Relaxed crystal structures

Sc2TlS (R-3m), relaxed in r2SCAN:
{"group": "R-3m", "cell": {"a": 3.604, "c": 22.422}, "sites": [["Sc", "6c", 0, 0, 0.2321], ["Tl", "3a", 0, 0, 0], ["S", "3b", 0, 0, 0.5]]}

Sc2PbP (R-3m), relaxed in r2SCAN:
{"group": "R-3m", "cell": {"a": 3.705, "c": 22.47}, "sites": [["Sc", "6c", 0, 0, 0.2309], ["Pb", "3a", 0, 0, 0], ["P", "3b", 0, 0, 0.5]]}

Sc2PbS (R-3m), relaxed in r2SCAN:
{"group": "R-3m", "cell": {"a": 3.642, "c": 22.31}, "sites": [["Sc", "6c", 0, 0, 0.2308], ["Pb", "3a", 0, 0, 0], ["S", "3b", 0, 0, 0.5]]}

Sc2BiP (R-3m), relaxed in r2SCAN:
{"group": "R-3m", "cell": {"a": 3.93, "c": 20.255}, "sites": [["Sc", "6c", 0, 0, 0.2375], ["Bi", "3a", 0, 0, 0], ["P", "3b", 0, 0, 0.5]]}
